Relaxed surfaces of Zr2SnC (P63/mmc)

Miller indices refer to the conventional cell with roughly a = 3.4 Å, c = 14.7 Å. A slab's termination, or an adsorbate's site, needn't be the most stable one. Unless it was free, the lattice is the bulk crystal's, which may come from another functional.

A (0001) slab with CO added as an adsorbate (C7OSn6Zr12), relaxed in r2SCAN with the first 15 atoms held:
26
Lattice="0 5.8458 0 -5.0626 2.9229 0 0 0 27.2421" pbc="T T F"
Sn -1.688 0.974 6.085
Sn -3.375 3.897 6.085
Sn 0 3.897 6.085
Zr -3.375 1.949 8.673
Zr 0 1.949 8.673
Zr -1.688 4.871 8.673
C 0 0 9.915
C -1.688 2.923 9.915
C -3.375 5.846 9.915
Zr -1.688 0.974 11.162
Zr -3.375 3.897 11.162
Zr 0 3.897 11.162
Sn -3.375 1.949 13.58
Sn 0 1.949 13.58
Sn -1.688 4.871 13.58
Zr -1.684 0.976 15.936
Zr -3.384 3.888 16.028
Zr -0.013 3.894 16.028
C -1.696 2.901 17.223
C -0.023 5.849 17.223
C -3.337 5.868 17.197
Zr -1.698 4.941 18.519
Zr -3.32 7.751 18.519
Zr -0.107 1.887 18.556
C -1.615 1.016 19.78
O -2.735 6.215 20.107

A (0001) slab with CO added as an adsorbate (C7OSn6Zr12), relaxed in r2SCAN with the first 15 atoms held:
26
Lattice="0 5.8458 0 -5.0626 2.9229 0 0 0 27.2421" pbc="T T F"
Sn -1.688 0.974 6.085
Sn -3.375 3.897 6.085
Sn 0 3.897 6.085
Zr -3.375 1.949 8.673
Zr 0 1.949 8.673
Zr -1.688 4.871 8.673
C 0 0 9.915
C -1.688 2.923 9.915
C -3.375 5.846 9.915
Zr -1.688 0.974 11.162
Zr -3.375 3.897 11.162
Zr 0 3.897 11.162
Sn -3.375 1.949 13.58
Sn 0 1.949 13.58
Sn -1.688 4.871 13.58
Zr -1.705 0.985 16.026
Zr -3.352 3.895 16.016
Zr -5.049 6.802 16.016
C -0.016 0.009 17.141
C -1.677 2.918 17.301
C -3.366 5.839 17.301
Zr -5.057 4.819 18.499
Zr -1.64 4.893 18.499
Zr -3.451 1.992 18.554
C -4.949 2.857 19.826
O -1.029 0.594 20.039
